Relaxed structures from a DFT study of interstitial Ni at the Ga core of the 30° Shockley partial in GaAs (F-43m)

They can include metastable forms and reference structures, such as a clean host or a free molecule. Learned potentials proposed many of the starting structures, and made any amorphous part.

The defect in the perfect supercell (As288Ga288Ni, charge +1, net moment 1 μB), relaxed in r2SCAN:
577
Lattice="20.8284 -19.6372 0 20.8284 19.6372 0 0 0 16.0337" pbc="T T T"
As 20.833 -17.18 0.001
Ga 23.147 -16.364 0.001
As 16.2 -13.909 0.001
As 23.142 -13.91 0.001
Ga 18.515 -13.09 0.001
Ga 25.455 -13.094 0.001
As 11.572 -10.638 0.001
As 18.512 -10.637 0.001
As 25.449 -10.64 0.001
Ga 13.885 -9.819 0.001
Ga 20.826 -9.818 0.001
Ga 27.76 -9.825 0.004
As 13.886 -7.365 0
As 20.825 -7.364 0
As 27.756 -7.37 0.003
Ga 30.066 -6.559 0.015
Ga 9.26 -6.548 0.001
Ga 16.199 -6.546 0
Ga 23.137 -6.545 0
As 9.26 -4.093 0
As 16.198 -4.092 0
As 23.135 -4.091 0.001
As 37.049 -4.084 0.011
Ga 4.637 -3.273 0.001
Ga 11.573 -3.275 0
Ga 18.511 -3.272 0
Ga 25.444 -3.27 0.003
Ga 32.35 -3.278 0.04
As 4.634 -0.819 0.001
As 11.573 -0.82 0
As 18.512 -0.817 0
As 25.452 -0.817 0.001
As 39.353 -0.812 0.003
Ga 0.012 0.004 0.002
Ga 6.947 -0.002 0.001
Ga 13.886 -0.002 0
Ga 20.826 0.001 0
Ga 27.763 0.004 0.004
Ga 34.721 0.004 0.005
As 6.945 2.453 0
As 13.886 2.453 0
As 20.827 2.456 0
As 27.768 2.457 0.001
As 34.715 2.456 0.002
Ga 9.258 3.269 0.001
Ga 16.199 3.271 -0.001
Ga 23.14 3.274 0.001
Ga 30.081 3.276 0.004
Ga 37.032 3.275 0.002
As 9.255 5.725 0.001
As 16.2 5.729 0
As 23.142 5.728 0.001
As 30.085 5.728 0.002
Ga 11.569 6.538 0.002
Ga 18.515 6.545 0
Ga 25.456 6.546 0.001
Ga 32.4 6.546 0.001
As 11.568 8.997 0.004
As 18.515 9.001 0
As 25.458 9 0.001
Ga 13.879 9.816 0
Ga 20.832 9.819 0
Ga 27.773 9.817 0.001
As 13.901 12.283 0.02
As 20.84 12.274 0.006
As 27.775 12.271 0.001
Ga 16.221 13.102 -0.001
Ga 23.154 13.093 0.003
As 23.151 15.547 0.002
Ga 18.537 16.373 0.004
Ga 19.675 -16.362 2.005
As 19.671 -13.909 2.005
As 26.613 -13.911 2.005
Ga 15.043 -13.091 2.005
Ga 21.985 -13.091 2.005
As 15.042 -10.637 2.005
As 21.982 -10.637 2.005
As 28.923 -10.64 2.005
Ga 10.415 -9.82 2.005
Ga 17.356 -9.818 2.005
Ga 24.294 -9.82 2.006
As 10.416 -7.366 2.005
As 17.355 -7.364 2.004
As 24.292 -7.365 2.005
As 31.238 -7.369 2.009
Ga 12.73 -6.547 2.005
Ga 19.668 -6.545 2.004
Ga 26.603 -6.547 2.007
Ga 33.547 -6.546 2.018
As 5.791 -4.092 2.005
As 12.729 -4.093 2.004
As 19.667 -4.091 2.004
As 26.604 -4.092 2.005
As 33.562 -4.093 2.007
Ga 8.105 -3.275 2.005
Ga 15.042 -3.274 2.004
Ga 21.978 -3.271 2.005
Ga 28.913 -3.271 2.01
Ga 35.878 -3.264 2.006
As 1.164 -0.817 2.006
As 8.103 -0.82 2.005
As 15.043 -0.819 2.004
As 21.982 -0.817 2.005
As 28.926 -0.818 2.004
As 35.877 -0.814 2.007
Ga 3.478 0 2.005
Ga 10.417 -0.003 2.004
Ga 17.355 0.001 2.004
Ga 24.295 0.002 2.005
Ga 31.239 -0.001 2.006
Ga 38.194 0.005 2.006
As 3.474 2.454 2.005
As 10.415 2.453 2.004
As 17.356 2.457 2.004
As 24.297 2.456 2.005
As 31.244 2.452 2.003
As 38.188 2.457 2.005
Ga 5.788 3.271 2.005
Ga 12.728 3.269 2.004
Ga 19.67 3.274 2.004
Ga 26.611 3.274 2.006
Ga 33.557 3.275 2.006
As 12.728 5.725 2.005
As 19.671 5.729 2.005
As 26.613 5.728 2.005
As 33.557 5.728 2.005
Ga 8.098 6.541 2.005
Ga 15.04 6.545 2.002
Ga 21.985 6.546 2.005
Ga 28.928 6.545 2.006
As 15.042 9.003 2.002
As 21.986 9.001 2.005
As 28.929 8.998 2.006
Ga 10.407 9.812 2.008
Ga 17.358 9.82 2.003
Ga 24.302 9.819 2.005
As 17.362 12.276 2.007
As 24.306 12.273 2.007
Ga 19.679 13.094 2.006
Ga 26.62 13.091 2.006
As 19.682 15.548 2.009
Ga 21.997 16.367 2.006
As 20.831 -17.182 4.009
Ga 23.146 -16.364 4.009
As 16.2 -13.909 4.009
As 23.142 -13.91 4.009
Ga 18.514 -13.091 4.009
Ga 25.456 -13.093 4.008
As 11.572 -10.639 4.009
As 18.512 -10.637 4.009
As 25.453 -10.638 4.008
Ga 13.885 -9.819 4.009
Ga 20.825 -9.819 4.008
Ga 27.765 -9.822 4.008
As 13.886 -7.365 4.009
As 20.823 -7.364 4.008
As 27.765 -7.366 4.009
Ga 9.261 -6.547 4.009
Ga 16.199 -6.546 4.009
Ga 23.135 -6.545 4.008
Ga 30.076 -6.546 4.009
As 9.26 -4.093 4.009
As 16.198 -4.092 4.008
As 23.135 -4.091 4.008
As 30.082 -4.092 4.008
As 37.031 -4.089 4.009
Ga 4.637 -3.273 4.009
Ga 11.573 -3.275 4.008
Ga 18.51 -3.272 4.008
Ga 25.446 -3.271 4.008
Ga 32.393 -3.267 4.005
As 4.634 -0.819 4.009
As 11.573 -0.82 4.008
As 18.512 -0.817 4.008
As 25.454 -0.818 4.009
As 32.401 -0.816 4.01
As 39.348 -0.816 4.009
Ga 0.007 0.002 4.009
Ga 6.947 -0.002 4.009
Ga 13.886 -0.002 4.008
Ga 20.825 0.001 4.008
Ga 27.766 0.002 4.009
Ga 34.715 0.005 4.009
As 6.945 2.453 4.008
As 13.886 2.454 4.008
As 20.827 2.456 4.008
As 27.77 2.454 4.009
As 34.715 2.457 4.009
Ga 9.258 3.269 4.008
Ga 16.198 3.274 4.008
Ga 23.14 3.274 4.008
Ga 30.084 3.268 4.01
Ga 37.031 3.276 4.009
As 9.256 5.725 4.008
As 16.198 5.731 4.008
As 23.142 5.728 4.008
As 30.087 5.723 4.009
Ga 11.569 6.54 4.008
Ga 18.513 6.547 4.008
Ga 25.456 6.546 4.009
Ga 32.399 6.545 4.009
As 11.569 8.996 4.008
As 18.514 9.003 4.008
As 25.458 9 4.009
Ga 13.882 9.815 4.007
Ga 20.83 9.82 4.008
Ga 27.772 9.818 4.009
As 13.888 12.27 4.012
As 20.833 12.274 4.009
As 27.776 12.271 4.009
Ga 16.202 13.095 4.01
Ga 23.149 13.092 4.009
As 23.151 15.546 4.009
Ga 18.521 16.369 4.009
Ga 19.675 -16.362 6.013
As 19.671 -13.909 6.013
As 26.613 -13.912 6.012
Ga 15.043 -13.091 6.013
Ga 21.985 -13.091 6.012
As 15.042 -10.637 6.013
As 21.982 -10.637 6.012
As 28.923 -10.64 6.011
Ga 10.415 -9.82 6.013
Ga 17.355 -9.818 6.013
Ga 24.294 -9.82 6.011
As 10.416 -7.366 6.013
As 17.355 -7.364 6.013
As 24.292 -7.365 6.012
As 31.238 -7.369 6.009
Ga 12.73 -6.547 6.013
Ga 19.668 -6.545 6.013
Ga 26.602 -6.547 6.009
Ga 33.548 -6.548 6.007
As 5.791 -4.092 6.013
As 12.729 -4.093 6.013
As 19.666 -4.091 6.012
As 26.603 -4.093 6.011
As 33.563 -4.096 6.002
Ga 8.105 -3.274 6.013
Ga 15.042 -3.274 6.013
Ga 21.978 -3.271 6.011
Ga 28.912 -3.271 6.004
Ga 35.878 -3.264 6.012
As 1.164 -0.817 6.012
As 8.103 -0.82 6.013
As 15.043 -0.819 6.013
As 21.982 -0.817 6.012
As 28.926 -0.818 6.014
As 35.876 -0.814 6.011
Ga 3.478 0 6.012
Ga 10.417 -0.003 6.013
Ga 17.355 0 6.012
Ga 24.295 0.002 6.012
Ga 31.239 -0.003 6.014
Ga 38.194 0.005 6.013
As 3.474 2.454 6.013
As 10.415 2.453 6.012
As 17.356 2.456 6.011
As 24.297 2.456 6.012
As 31.244 2.451 6.016
As 38.188 2.457 6.013
Ga 5.788 3.271 6.012
Ga 12.729 3.269 6.012
Ga 19.67 3.274 6.012
Ga 26.611 3.274 6.012
Ga 33.557 3.274 6.013
As 12.728 5.725 6.011
As 19.671 5.729 6.012
As 26.613 5.728 6.013
As 33.557 5.727 6.013
Ga 8.098 6.541 6.011
Ga 15.04 6.545 6.013
Ga 21.986 6.546 6.012
Ga 28.928 6.544 6.012
As 15.042 9.003 6.012
As 21.986 9.001 6.012
As 28.929 8.998 6.013
Ga 10.407 9.812 6.008
Ga 17.358 9.82 6.013
Ga 24.302 9.819 6.013
As 17.36 12.276 6.013
As 24.306 12.273 6.012
Ga 19.678 13.094 6.013
Ga 26.62 13.091 6.012
As 19.681 15.548 6.01
Ga 21.996 16.367 6.011
As 20.833 -17.18 8.017
Ga 23.147 -16.364 8.016
As 16.2 -13.909 8.017
As 23.142 -13.91 8.017
Ga 18.515 -13.091 8.017
Ga 25.455 -13.095 8.016
As 11.572 -10.638 8.017
As 18.512 -10.637 8.017
As 25.449 -10.64 8.015
Ga 13.885 -9.819 8.017
Ga 20.826 -9.818 8.017
Ga 27.76 -9.825 8.012
As 13.886 -7.365 8.017
As 20.825 -7.364 8.017
As 27.755 -7.371 8.015
Ga 30.064 -6.559 8.002
Ga 9.26 -6.548 8.017
Ga 16.199 -6.546 8.017
Ga 23.137 -6.545 8.017
As 9.26 -4.093 8.017
As 16.198 -4.092 8.017
As 23.134 -4.091 8.015
As 30.053 -4.104 8.018
As 37.047 -4.083 8.009
Ga 4.636 -3.273 8.016
Ga 11.573 -3.275 8.017
Ga 18.511 -3.272 8.017
Ga 25.443 -3.27 8.013
Ga 32.347 -3.283 7.963
As 4.634 -0.819 8.017
As 11.573 -0.82 8.017
As 18.512 -0.817 8.016
As 25.452 -0.817 8.016
As 32.405 -0.827 8.024
As 39.353 -0.813 8.016
Ga 0.011 0.004 8.016
Ga 6.947 -0.002 8.017
Ga 13.886 -0.003 8.017
Ga 20.826 0.001 8.016
Ga 27.764 0.004 8.015
Ga 34.72 0.003 8.014
As 6.944 2.453 8.017
As 13.886 2.453 8.016
As 20.827 2.456 8.016
As 27.769 2.456 8.017
As 34.715 2.455 8.017
Ga 9.258 3.269 8.016
Ga 16.199 3.27 8.016
Ga 23.14 3.274 8.017
Ga 30.082 3.274 8.016
Ga 37.032 3.275 8.017
As 9.255 5.725 8.016
As 16.201 5.726 8.014
As 23.142 5.728 8.017
As 30.086 5.727 8.017
Ga 11.569 6.538 8.014
Ga 18.515 6.545 8.016
Ga 25.456 6.546 8.017
Ga 32.4 6.546 8.017
As 11.568 8.996 8.012
As 18.515 9.001 8.016
As 25.458 9 8.017
Ga 13.879 9.816 8.014
Ga 20.832 9.819 8.017
Ga 27.773 9.817 8.017
As 13.898 12.283 8.012
As 20.839 12.274 8.013
As 27.775 12.271 8.017
Ga 16.218 13.102 8.021
Ga 23.153 13.093 8.015
As 23.15 15.547 8.016
Ga 18.535 16.372 8.014
Ga 19.68 -16.358 10.021
As 19.673 -13.906 10.021
As 26.61 -13.914 10.021
Ga 15.044 -13.091 10.021
Ga 21.987 -13.089 10.021
As 15.042 -10.637 10.021
As 21.983 -10.636 10.021
As 28.911 -10.646 10.019
Ga 10.415 -9.82 10.021
Ga 17.356 -9.818 10.021
Ga 24.295 -9.819 10.021
As 10.416 -7.366 10.021
As 17.355 -7.364 10.021
As 24.294 -7.365 10.022
As 31.213 -7.382 10.012
Ga 33.522 -6.609 9.992
Ga 12.729 -6.547 10.021
Ga 19.668 -6.545 10.021
Ga 26.606 -6.547 10.022
As 5.79 -4.092 10.021
As 12.729 -4.093 10.021
As 19.667 -4.091 10.021
As 26.594 -4.093 10.018
As 33.586 -4.026 9.996
Ga 8.104 -3.275 10.021
Ga 15.042 -3.274 10.021
Ga 21.979 -3.271 10.02
Ga 28.896 -3.264 10.017
Ga 35.92 -3.24 10.012
As 1.165 -0.816 10.021
As 8.103 -0.82 10.021
As 15.043 -0.819 10.021
As 21.982 -0.817 10.021
As 28.922 -0.814 10.021
As 35.891 -0.795 10.019
Ga 3.479 0 10.021
Ga 10.416 -0.004 10.021
Ga 17.356 0 10.021
Ga 24.295 0.002 10.021
Ga 31.233 0.005 10.015
Ga 38.209 0.016 10.021
As 3.474 2.454 10.021
As 10.415 2.452 10.02
As 17.357 2.455 10.021
As 24.297 2.456 10.021
As 31.243 2.457 10.021
As 38.193 2.465 10.021
Ga 5.787 3.269 10.021
Ga 12.728 3.267 10.02
Ga 19.671 3.273 10.021
Ga 26.61 3.275 10.021
Ga 33.558 3.275 10.02
As 12.727 5.725 10.019
As 19.672 5.728 10.02
As 26.613 5.728 10.021
As 33.557 5.728 10.022
Ga 8.094 6.536 10.019
Ga 15.043 6.535 10.018
Ga 21.986 6.546 10.021
Ga 28.927 6.545 10.021
As 15.047 8.998 10.012
As 21.988 9.001 10.021
As 28.929 8.999 10.021
Ga 10.392 9.797 10.007
Ga 17.366 9.818 10.023
Ga 24.303 9.819 10.021
As 17.38 12.274 10.015
As 24.305 12.273 10.021
Ga 19.694 13.095 10.018
Ga 26.62 13.091 10.021
As 19.685 15.549 10.019
Ga 21.999 16.368 10.02
As 20.834 -17.179 12.026
Ga 23.148 -16.363 12.025
As 16.201 -13.906 12.026
As 23.143 -13.908 12.025
Ga 18.516 -13.089 12.026
Ga 25.456 -13.092 12.025
As 11.572 -10.638 12.026
As 18.513 -10.636 12.026
As 25.452 -10.637 12.025
Ga 13.886 -9.819 12.026
Ga 20.826 -9.818 12.025
Ga 27.763 -9.819 12.025
As 13.886 -7.365 12.026
As 20.825 -7.364 12.025
As 27.769 -7.363 12.026
Ga 9.26 -6.547 12.026
Ga 16.199 -6.546 12.025
Ga 23.137 -6.545 12.025
Ga 30.084 -6.544 12.026
Ni 33.777 -5.227 12.038
As 9.26 -4.093 12.025
As 16.199 -4.092 12.025
As 23.134 -4.091 12.025
As 30.046 -4.086 12.024
As 37.047 -4.084 12.026
Ga 4.636 -3.273 12.025
Ga 11.573 -3.275 12.025
Ga 18.511 -3.273 12.025
Ga 25.443 -3.27 12.025
Ga 32.317 -3.203 12.005
As 4.633 -0.819 12.025
As 11.573 -0.82 12.025
As 18.513 -0.818 12.025
As 25.452 -0.817 12.025
As 32.408 -0.777 12.032
As 39.356 -0.812 12.026
Ga 0.014 0.005 12.026
Ga 6.947 -0.003 12.025
Ga 13.886 -0.003 12.025
Ga 20.826 0.001 12.025
Ga 27.762 0.005 12.026
Ga 34.738 0.012 12.026
As 6.943 2.451 12.025
As 13.886 2.453 12.025
As 20.827 2.455 12.025
As 27.768 2.457 12.026
As 34.718 2.462 12.026
Ga 9.256 3.264 12.025
Ga 16.199 3.27 12.025
Ga 23.141 3.274 12.025
Ga 30.082 3.273 12.026
Ga 37.035 3.279 12.026
As 9.249 5.719 12.025
As 16.2 5.728 12.024
As 23.142 5.728 12.025
As 30.086 5.726 12.026
Ga 11.563 6.525 12.024
Ga 18.516 6.543 12.025
Ga 25.457 6.546 12.026
Ga 32.4 6.545 12.026
As 11.533 8.986 12.024
As 18.519 8.999 12.025
As 25.458 9 12.026
Ga 13.85 9.731 12.015
Ga 20.835 9.82 12.025
Ga 27.773 9.818 12.026
As 13.954 12.227 12.036
As 20.839 12.274 12.026
As 27.774 12.272 12.026
Ga 16.258 13.095 12.028
Ga 23.154 13.093 12.026
As 23.151 15.547 12.025
Ga 18.539 16.372 12.025
Ga 19.68 -16.358 14.03
As 19.673 -13.906 14.03
As 26.61 -13.914 14.03
Ga 15.044 -13.09 14.031
Ga 21.987 -13.089 14.03
As 15.042 -10.637 14.03
As 21.983 -10.636 14.03
As 28.911 -10.647 14.031
Ga 10.415 -9.82 14.03
Ga 17.356 -9.818 14.03
Ga 24.295 -9.819 14.03
As 10.416 -7.366 14.03
As 17.355 -7.364 14.03
As 24.295 -7.365 14.029
As 31.213 -7.384 14.039
Ga 12.729 -6.547 14.03
Ga 19.668 -6.545 14.03
Ga 26.606 -6.546 14.029
As 5.791 -4.092 14.03
As 12.729 -4.093 14.03
As 19.667 -4.091 14.03
As 26.596 -4.092 14.031
Ga 8.104 -3.275 14.03
Ga 15.042 -3.274 14.029
Ga 21.979 -3.271 14.03
Ga 28.899 -3.263 14.032
Ga 35.924 -3.241 14.04
As 1.165 -0.816 14.031
As 8.103 -0.82 14.03
As 15.043 -0.819 14.029
As 21.982 -0.817 14.03
As 28.921 -0.813 14.031
As 35.891 -0.795 14.034
Ga 3.479 0 14.03
Ga 10.416 -0.003 14.03
Ga 17.356 -0.001 14.029
Ga 24.295 0.002 14.03
Ga 31.231 0.01 14.042
Ga 38.209 0.015 14.031
As 3.474 2.454 14.03
As 10.415 2.452 14.03
As 17.357 2.455 14.029
As 24.297 2.456 14.03
As 31.241 2.46 14.033
As 38.193 2.465 14.031
Ga 5.787 3.269 14.03
Ga 12.729 3.267 14.029
Ga 19.671 3.273 14.03
Ga 26.61 3.275 14.031
Ga 33.558 3.276 14.032
As 12.727 5.726 14.03
As 19.672 5.728 14.03
As 26.613 5.728 14.03
As 33.557 5.728 14.03
Ga 8.094 6.535 14.031
Ga 15.041 6.54 14.028
Ga 21.986 6.546 14.03
Ga 28.927 6.545 14.03
As 15.043 9.005 14.03
As 21.988 9.001 14.03
As 28.929 8.999 14.03
Ga 10.391 9.797 14.042
Ga 17.365 9.818 14.026
Ga 24.303 9.819 14.03
As 17.383 12.274 14.039
As 24.305 12.273 14.031
Ga 19.696 13.096 14.035
Ga 26.62 13.091 14.03
As 19.685 15.55 14.032
Ga 22 16.368 14.031
Ga 33.531 -6.636 14.064
As 33.593 -4.038 14.052
As 30.055 -4.104 16.031
As 32.404 -0.823 16.031
